Relaxed structures: P63/mmc WSe2(0001) on F-43m BeS(110)

10 cells of WSe2(0001) on 6 of BeS(110), with [1-100] along [1-1-2]; the film is strained by +4.3% and +2.1% in the plane and −1.2% along its normal. The learned potential PET-MAD placed the film on the substrate, for up to three pairs of terminations. DFT then relaxed up to 6 Å on each side of the interface, with the rest of the substrate held and the rest of the film rigid, and the same atoms of each slab alone.

The interface (66 Be, 66 S, 80 Se and 40 W atoms), relaxed in r2SCAN+rVV10:
252
Lattice="3.4399 4.8647 0 -13.7595 9.7294 0 0 0 57.6" pbc="T T F"
S -1.722 3.59 7.021
S 1.717 3.59 7.021
S -8.602 8.455 7.021
S -5.162 8.455 7.021
S -1.722 8.455 7.021
S -8.602 13.319 7.021
Be -3.442 4.526 7.513
Be -0.002 4.526 7.513
Be -10.322 9.39 7.513
Be -6.882 9.39 7.513
Be -3.442 9.39 7.513
Be -10.322 14.255 7.513
S 0.002 1.22 8.829
Be -1.718 2.434 8.771
Be 1.722 2.434 8.771
S -6.878 6.085 8.829
S -3.438 6.085 8.829
S 0.002 6.085 8.829
Be -8.598 7.299 8.771
Be -5.158 7.299 8.771
Be -1.718 7.299 8.771
S -10.318 10.949 8.829
S -6.878 10.949 8.829
Be -8.597 12.164 8.771
S -1.719 3.641 10.527
S 1.72 3.641 10.527
S -8.599 8.506 10.527
S -5.159 8.506 10.527
S -1.719 8.506 10.527
S -8.599 13.371 10.527
Be -3.439 4.861 10.558
Be 0.001 4.861 10.558
Be -10.319 9.726 10.558
Be -6.879 9.726 10.558
Be -3.439 9.726 10.558
Be -10.319 14.591 10.558
S 0 1.216 12.251
Be -1.72 2.432 12.251
Be 1.72 2.432 12.251
S -6.88 6.081 12.251
S -3.44 6.081 12.251
S 0 6.081 12.251
Be -8.6 7.297 12.251
Be -5.16 7.297 12.251
Be -1.72 7.297 12.251
S -10.32 10.946 12.251
S -6.88 10.946 12.251
Be -8.6 12.162 12.251
Be 0 0 13.971
S -5.16 3.649 13.971
S -1.72 3.648 13.971
S 1.72 3.649 13.971
Be -6.88 4.865 13.971
Be -3.44 4.865 13.971
Be 0 4.865 13.971
S -12.04 8.513 13.971
S -8.6 8.513 13.971
S -5.16 8.513 13.971
Be -10.32 9.729 13.971
Be -6.88 9.729 13.971
S 0 1.216 15.691
Be -1.72 2.432 15.691
Be 1.72 2.432 15.691
S -6.88 6.081 15.691
S -3.44 6.081 15.691
S 0 6.081 15.691
Be -8.6 7.297 15.691
Be -5.16 7.297 15.691
Be -1.72 7.297 15.691
S -10.32 10.946 15.691
S -6.88 10.946 15.691
Be -8.6 12.162 15.691
Be 0 0 17.411
S -5.16 3.648 17.411
S -1.72 3.648 17.411
S 1.72 3.649 17.411
Be -6.88 4.865 17.411
Be -3.44 4.865 17.411
Be 0 4.865 17.411
S -12.04 8.513 17.411
S -8.6 8.513 17.411
S -5.16 8.513 17.411
Be -10.32 9.729 17.411
Be -6.88 9.729 17.411
S 0 1.216 19.131
Be -1.72 2.432 19.131
Be 1.72 2.432 19.131
S -6.88 6.081 19.131
S -3.44 6.081 19.131
S 0 6.081 19.131
Be -8.6 7.297 19.131
Be -5.16 7.297 19.131
Be -1.72 7.297 19.131
S -10.32 10.946 19.131
S -6.88 10.946 19.131
Be -8.6 12.162 19.131
S -1.719 3.641 20.85
S 1.721 3.64 20.847
Be -3.442 4.859 20.831
Be 0.001 4.861 20.83
S -5.162 8.505 20.849
S -1.722 8.503 20.85
Be -10.318 9.725 20.832
Be -6.882 9.727 20.833
Be -3.442 9.725 20.831
Be -10.319 14.59 20.832
S -8.6 8.504 20.853
S -8.599 13.369 20.853
S 0.003 1.222 22.562
Be -1.717 2.44 22.615
S -6.883 6.084 22.562
S -3.447 6.085 22.56
S 0.003 6.09 22.558
Be -8.601 7.303 22.622
Be -5.167 7.303 22.612
Be -1.725 7.296 22.612
S -10.316 10.949 22.562
S -6.882 10.954 22.564
Be -12.034 12.164 22.608
Be -8.599 12.169 22.622
Be -3.447 4.55 23.904
Be 0.008 4.555 23.899
Be -10.318 9.418 23.912
Be -6.889 9.427 23.916
Be -3.444 9.415 23.907
Be -10.313 14.285 23.911
S -1.716 3.612 24.349
S 1.728 3.593 24.343
S -5.171 8.467 24.346
S -1.727 8.45 24.353
S -8.601 8.462 24.365
S -8.596 13.329 24.367
Se -7.128 9.909 27.645
Se -1.997 2.602 27.727
Se 1.084 4.082 27.716
Se -4.714 4.559 27.718
Se -1.633 6.013 27.715
Se -7.461 6.493 27.657
Se -4.358 7.95 27.7
Se -10.24 8.451 27.652
Se -13.013 10.405 27.67
Se -9.909 11.854 27.651
W -0.035 2.448 29.334
W -5.527 6.353 29.323
W -2.427 7.807 29.343
W -8.281 8.29 29.272
W -5.18 9.754 29.292
W -11.041 10.235 29.285
W -7.944 11.697 29.273
W -10.697 13.637 29.302
W -2.774 4.401 29.352
W 0.31 5.859 29.358
Se -7.497 6.514 30.923
Se -10.235 8.443 30.904
Se -7.146 9.91 30.903
Se -12.98 10.376 30.934
Se -9.888 11.841 30.914
Se -1.975 2.607 30.981
Se 1.127 4.056 30.962
Se -4.737 4.571 30.97
Se -1.641 6.021 30.983
Se -4.396 7.979 30.951
Se -0.016 2.47 34.142
Se -2.768 4.416 34.142
Se 0.328 5.875 34.142
Se -5.52 6.362 34.142
Se -2.424 7.821 34.142
Se -8.272 8.307 34.142
Se -5.176 9.767 34.142
Se -11.024 10.253 34.142
Se -7.928 11.713 34.142
Se -10.68 13.659 34.142
W -1.969 2.626 35.774
W 1.127 4.085 35.774
W -4.72 4.572 35.774
W -1.625 6.031 35.774
W -7.472 6.518 35.774
W -4.376 7.977 35.774
W -10.224 8.463 35.774
W -7.128 9.923 35.774
W -12.976 10.409 35.774
W -9.88 11.869 35.774
Se -0.016 2.47 37.406
Se -2.768 4.416 37.406
Se 0.328 5.875 37.406
Se -5.52 6.362 37.406
Se -2.424 7.821 37.406
Se -8.272 8.308 37.406
Se -5.176 9.767 37.406
Se -11.024 10.254 37.406
Se -7.928 11.713 37.406
Se -10.68 13.659 37.406
Se -1.974 2.624 40.614
Se 1.122 4.083 40.614
Se -4.726 4.57 40.614
Se -1.63 6.029 40.614
Se -7.478 6.516 40.614
Se -4.382 7.975 40.614
Se -10.229 8.461 40.614
Se -7.134 9.921 40.614
Se -12.981 10.407 40.614
Se -9.885 11.867 40.614
W -0.022 2.467 42.245
W -2.774 4.413 42.245
W 0.322 5.872 42.245
W -5.525 6.359 42.245
W -2.43 7.818 42.245
W -8.277 8.305 42.245
W -5.181 9.764 42.245
W -11.029 10.251 42.245
W -7.933 11.71 42.245
W -10.685 13.656 42.245
Se -1.973 2.623 43.876
Se 1.123 4.083 43.876
Se -4.725 4.569 43.876
Se -1.629 6.029 43.876
Se -7.477 6.515 43.876
Se -4.381 7.975 43.876
Se -10.229 8.461 43.876
Se -7.133 9.921 43.876
Se -12.981 10.407 43.876
Se -9.885 11.866 43.876
Se -0.011 2.486 47.213
Se -2.763 4.432 47.213
Se 0.333 5.892 47.213
Se -5.515 6.378 47.213
Se -2.419 7.838 47.213
Se -8.267 8.324 47.213
Se -5.171 9.784 47.213
Se -11.019 10.27 47.213
Se -7.923 11.729 47.213
Se -10.675 13.675 47.213
W -1.963 2.644 48.84
W 1.133 4.103 48.84
W -4.715 4.59 48.84
W -1.619 6.049 48.84
W -7.467 6.536 48.84
W -4.371 7.995 48.84
W -10.219 8.481 48.84
W -7.123 9.941 48.84
W -12.971 10.427 48.84
W -9.875 11.887 48.84
Se -0.01 2.486 50.47
Se -2.762 4.432 50.47
Se 0.334 5.892 50.47
Se -5.514 6.378 50.47
Se -2.418 7.838 50.47
Se -8.266 8.324 50.47
Se -5.17 9.783 50.47
Se -11.018 10.27 50.47
Se -7.922 11.729 50.47
Se -10.674 13.675 50.47

The strained slab of P63/mmc WSe2(0001) alone (80 Se and 40 W atoms), relaxed in r2SCAN+rVV10:
120
Lattice="3.4399 4.8647 0 -13.7595 9.7294 0 0 0 36" pbc="T T F"
Se -1.988 2.602 6.57
Se 1.108 4.061 6.571
Se -4.74 4.548 6.571
Se -1.644 6.007 6.57
Se -7.492 6.494 6.571
Se -4.396 7.953 6.57
Se -10.244 8.439 6.571
Se -7.148 9.899 6.571
Se -12.996 10.385 6.571
Se -9.9 11.845 6.571
W -0.035 2.445 8.199
W -2.787 4.391 8.199
W 0.309 5.85 8.199
W -5.538 6.337 8.199
W -2.443 7.796 8.199
W -8.29 8.282 8.199
W -5.195 9.742 8.199
W -11.042 10.228 8.199
W -7.946 11.688 8.199
W -10.698 13.634 8.199
Se -1.988 2.602 9.829
Se 1.108 4.061 9.829
Se -4.74 4.548 9.829
Se -1.644 6.007 9.829
Se -7.492 6.493 9.829
Se -4.396 7.953 9.829
Se -10.243 8.439 9.829
Se -7.147 9.899 9.829
Se -12.996 10.385 9.829
Se -9.899 11.845 9.829
Se -0.014 2.464 13.136
Se -2.766 4.41 13.136
Se 0.33 5.869 13.136
Se -5.518 6.356 13.136
Se -2.422 7.815 13.136
Se -8.27 8.302 13.136
Se -5.174 9.761 13.136
Se -11.021 10.248 13.136
Se -7.926 11.707 13.136
Se -10.678 13.653 13.136
W -1.966 2.62 14.767
W 1.13 4.079 14.767
W -4.718 4.566 14.767
W -1.622 6.025 14.767
W -7.47 6.512 14.767
W -4.374 7.971 14.767
W -10.222 8.458 14.767
W -7.126 9.917 14.767
W -12.974 10.404 14.767
W -9.878 11.863 14.767
Se -0.014 2.464 16.4
Se -2.766 4.41 16.4
Se 0.33 5.87 16.4
Se -5.518 6.356 16.4
Se -2.422 7.816 16.4
Se -8.27 8.302 16.4
Se -5.174 9.761 16.4
Se -11.021 10.248 16.4
Se -7.926 11.707 16.4
Se -10.678 13.653 16.4
Se -1.971 2.618 19.607
Se 1.125 4.077 19.607
Se -4.723 4.564 19.607
Se -1.627 6.023 19.607
Se -7.475 6.51 19.607
Se -4.379 7.969 19.607
Se -10.227 8.456 19.607
Se -7.131 9.915 19.607
Se -12.979 10.402 19.607
Se -9.883 11.861 19.607
W -0.019 2.461 21.238
W -2.771 4.407 21.238
W 0.325 5.867 21.238
W -5.523 6.353 21.238
W -2.427 7.812 21.238
W -8.275 8.299 21.238
W -5.179 9.758 21.238
W -11.027 10.245 21.238
W -7.931 11.704 21.238
W -10.683 13.65 21.238
Se -1.971 2.618 22.869
Se 1.125 4.077 22.869
Se -4.722 4.564 22.869
Se -1.627 6.023 22.869
Se -7.474 6.51 22.869
Se -4.378 7.969 22.869
Se -10.226 8.455 22.869
Se -7.13 9.915 22.869
Se -12.978 10.401 22.869
Se -9.882 11.861 22.869
Se -0.009 2.481 26.206
Se -2.761 4.427 26.206
Se 0.335 5.886 26.206
Se -5.513 6.373 26.206
Se -2.417 7.832 26.206
Se -8.265 8.319 26.206
Se -5.169 9.778 26.206
Se -11.017 10.264 26.206
Se -7.921 11.724 26.206
Se -10.673 13.67 26.206
W -1.961 2.638 27.833
W 1.135 4.098 27.833
W -4.713 4.584 27.833
W -1.617 6.043 27.833
W -7.465 6.53 27.833
W -4.369 7.989 27.833
W -10.217 8.476 27.833
W -7.121 9.935 27.833
W -12.969 10.422 27.833
W -9.873 11.881 27.833
Se -0.008 2.481 29.464
Se -2.759 4.426 29.464
Se 0.336 5.886 29.464
Se -5.511 6.372 29.464
Se -2.415 7.832 29.464
Se -8.263 8.318 29.464
Se -5.167 9.778 29.464
Se -11.015 10.264 29.464
Se -7.919 11.724 29.464
Se -10.671 13.669 29.464
